Relaxed structures: I4/mmm K2HgO2(001) on Cm InGa3N4(010) [wurtzite (11-20)]

4 cells of K2HgO2(001) on 1 of InGa3N4(010), with [1-10] along [001]; the film is strained by +4.1% and −2.2% in the plane and +0.0% along its normal. The learned potential PET-MAD placed the film on the substrate, for up to three pairs of terminations. DFT then relaxed up to 6 Å on each side of the interface, with the rest of the substrate held and the rest of the film rigid, and the same atoms of each slab alone.

The interface (42 Ga, 12 Hg, 14 In, 24 K, 56 N and 24 O atoms), relaxed in r2SCAN+rVV10:
172
Lattice="5.6767 0 0 0.0513 10.6655 0 0 0 56" pbc="T T F"
N 0.993 0.773 6.79
In 2.765 5.261 6.943
N 0.87 6.091 6.948
N 2.895 3.227 7.003
N 2.797 8.745 7.132
Ga 1.182 2.551 7.245
Ga 2.637 10.587 7.214
Ga 1.158 7.874 7.295
In 5.63 0.019 8.465
Ga 5.699 5.362 8.531
N 3.924 6.105 8.493
N 3.65 0.702 8.607
Ga 3.817 2.658 8.582
N 0.016 3.348 8.594
Ga 3.828 8.039 8.602
N 5.69 8.57 8.66
Ga 2.792 0.013 10.248
N 1.018 0.766 10.174
N 2.871 3.216 10.238
In 2.882 5.346 10.192
N 0.857 5.998 10.215
Ga 0.97 2.702 10.261
Ga 0.977 7.957 10.271
N 2.851 8.668 10.255
In 0.002 0 11.854
N 3.672 0.67 11.854
Ga 3.78 2.625 11.854
N 5.662 3.346 11.854
Ga 5.674 5.354 11.854
N 3.914 6.117 11.854
Ga 3.816 8.043 11.854
N 0.043 8.541 11.854
Ga 2.81 0.021 13.485
N 1.05 0.784 13.485
Ga 0.952 2.711 13.485
N 2.856 3.208 13.485
In 2.866 5.333 13.485
N 0.859 6.002 13.485
Ga 0.968 7.957 13.485
N 2.85 8.679 13.485
In 0.002 0 15.117
N 3.672 0.67 15.117
Ga 3.78 2.625 15.117
N 5.662 3.346 15.117
Ga 5.674 5.354 15.117
N 3.914 6.117 15.117
Ga 3.816 8.043 15.117
N 0.043 8.541 15.117
Ga 2.81 0.021 16.749
N 1.05 0.784 16.749
Ga 0.952 2.711 16.749
N 2.856 3.208 16.749
In 2.866 5.333 16.749
N 0.859 6.002 16.749
Ga 0.968 7.957 16.749
N 2.85 8.679 16.749
In 0.002 0 18.38
N 3.672 0.67 18.38
Ga 3.78 2.625 18.38
N 5.662 3.346 18.38
Ga 5.674 5.354 18.38
N 3.914 6.117 18.38
Ga 3.816 8.043 18.38
N 0.043 8.541 18.38
Ga 2.81 0.021 20.012
N 1.05 0.784 20.012
Ga 0.952 2.711 20.012
N 2.856 3.208 20.012
In 2.866 5.333 20.012
N 0.859 6.002 20.012
Ga 0.968 7.957 20.012
N 2.85 8.679 20.012
In 0.002 0 21.644
N 3.672 0.67 21.644
Ga 3.78 2.625 21.644
N 5.662 3.346 21.644
Ga 5.674 5.354 21.644
N 3.914 6.117 21.644
Ga 3.816 8.043 21.644
N 0.043 8.541 21.644
Ga 2.81 0.021 23.276
N 1.05 0.784 23.276
Ga 0.952 2.711 23.276
N 2.856 3.208 23.276
In 2.866 5.333 23.276
N 0.859 6.002 23.276
Ga 0.968 7.957 23.276
N 2.85 8.679 23.276
N 3.68 0.671 24.896
Ga 3.791 2.622 24.858
N 5.668 3.335 24.875
Ga 5.66 5.346 24.879
N 3.896 6.11 24.941
Ga 3.842 8.046 24.859
N 0.056 8.566 24.869
In 0.035 0.032 24.993
Ga 0.973 2.692 26.523
N 2.831 3.247 26.475
N 0.852 6.053 26.508
Ga 0.996 8.018 26.515
N 2.87 8.694 26.508
Ga 2.861 0.039 26.582
In 2.826 5.358 26.628
N 1.075 0.769 26.7
Ga 3.97 2.529 27.84
Ga 5.481 5.283 27.909
Ga 4.041 7.942 27.861
N 5.61 3.432 27.982
N 3.776 0.731 28.108
N 0.076 8.598 28.063
N 3.877 6.142 28.278
In 0.104 10.651 28.43
O 0.511 0.192 30.517
K 0.638 2.926 30.528
K 3.199 0.192 30.607
K 0.654 8 30.572
K 3.373 5.506 30.744
O 3.455 2.801 30.988
O 0.577 5.46 30.984
O 3.48 8.246 31.001
Hg 0.371 0.157 32.528
Hg 3.358 2.807 32.942
Hg 0.492 5.469 32.939
Hg 3.381 8.213 32.953
O 0.351 0.148 34.488
O 3.26 2.805 34.912
O 0.424 5.483 34.906
O 3.282 8.168 34.922
K 3.259 0.154 35.221
K 0.433 2.82 35.221
K 3.284 5.486 35.221
K 0.459 8.153 35.221
K 0.42 0.154 37.46
K 3.271 2.82 37.46
K 0.446 5.486 37.46
K 3.297 8.153 37.46
O 3.259 0.153 37.851
O 0.434 2.82 37.851
O 3.285 5.486 37.851
O 0.459 8.152 37.851
Hg 3.258 0.153 39.838
Hg 0.432 2.819 39.838
Hg 3.283 5.485 39.838
Hg 0.458 8.152 39.838
O 3.259 0.153 41.825
O 0.433 2.82 41.825
O 3.284 5.486 41.825
O 0.459 8.153 41.825
K 0.42 0.154 42.214
K 3.272 2.82 42.214
K 0.446 5.486 42.214
K 3.297 8.153 42.214
K 3.258 0.154 44.453
K 0.433 2.82 44.453
K 3.284 5.486 44.453
K 0.459 8.153 44.453
O 0.413 0.152 44.833
O 3.264 2.819 44.833
O 0.439 5.485 44.833
O 3.29 8.152 44.833
Hg 0.424 0.156 46.804
Hg 3.276 2.822 46.804
Hg 0.45 5.489 46.804
Hg 3.301 8.155 46.804
O 0.431 0.158 48.778
O 3.282 2.824 48.778
O 0.456 5.491 48.778
O 3.307 8.157 48.778
K 3.266 0.158 49.196
K 0.44 2.825 49.196
K 3.291 5.491 49.196
K 0.466 8.157 49.196

The strained slab of I4/mmm K2HgO2(001) alone (12 Hg, 24 K and 24 O atoms), relaxed in r2SCAN+rVV10:
60
Lattice="5.6767 0 0 0.0513 10.6655 0 0 0 32" pbc="T T F"
K 3.274 0.161 6.671
K 0.45 2.827 6.671
K 3.297 5.494 6.671
K 0.474 8.16 6.671
O 0.44 0.162 7.054
O 3.291 2.828 7.055
O 0.467 5.494 7.055
O 3.317 8.161 7.055
Hg 0.429 0.157 9.024
Hg 3.28 2.823 9.025
Hg 0.454 5.489 9.024
Hg 3.306 8.156 9.024
O 0.417 0.151 10.992
O 3.268 2.817 10.992
O 0.442 5.484 10.992
O 3.294 8.15 10.992
K 3.259 0.151 11.383
K 0.433 2.818 11.383
K 3.284 5.484 11.383
K 0.459 8.15 11.383
K 0.42 0.151 13.622
K 3.271 2.817 13.622
K 0.446 5.484 13.622
K 3.297 8.15 13.622
O 3.259 0.151 14.013
O 0.434 2.817 14.013
O 3.285 5.484 14.013
O 0.459 8.15 14.013
Hg 3.258 0.15 16
Hg 0.432 2.816 16
Hg 3.283 5.483 16
Hg 0.458 8.149 16
O 3.259 0.151 17.987
O 0.433 2.817 17.987
O 3.284 5.484 17.987
O 0.459 8.15 17.987
K 0.42 0.151 18.376
K 3.272 2.818 18.376
K 0.446 5.484 18.376
K 3.297 8.15 18.376
K 3.258 0.151 20.615
K 0.433 2.817 20.615
K 3.284 5.484 20.615
K 0.459 8.15 20.615
O 0.413 0.15 20.995
O 3.264 2.816 20.995
O 0.439 5.483 20.995
O 3.29 8.149 20.995
Hg 0.424 0.153 22.966
Hg 3.276 2.82 22.966
Hg 0.45 5.486 22.966
Hg 3.301 8.152 22.966
O 0.431 0.155 24.941
O 3.282 2.822 24.941
O 0.456 5.488 24.941
O 3.307 8.154 24.941
K 3.266 0.156 25.358
K 0.44 2.822 25.358
K 3.291 5.488 25.358
K 0.466 8.155 25.358
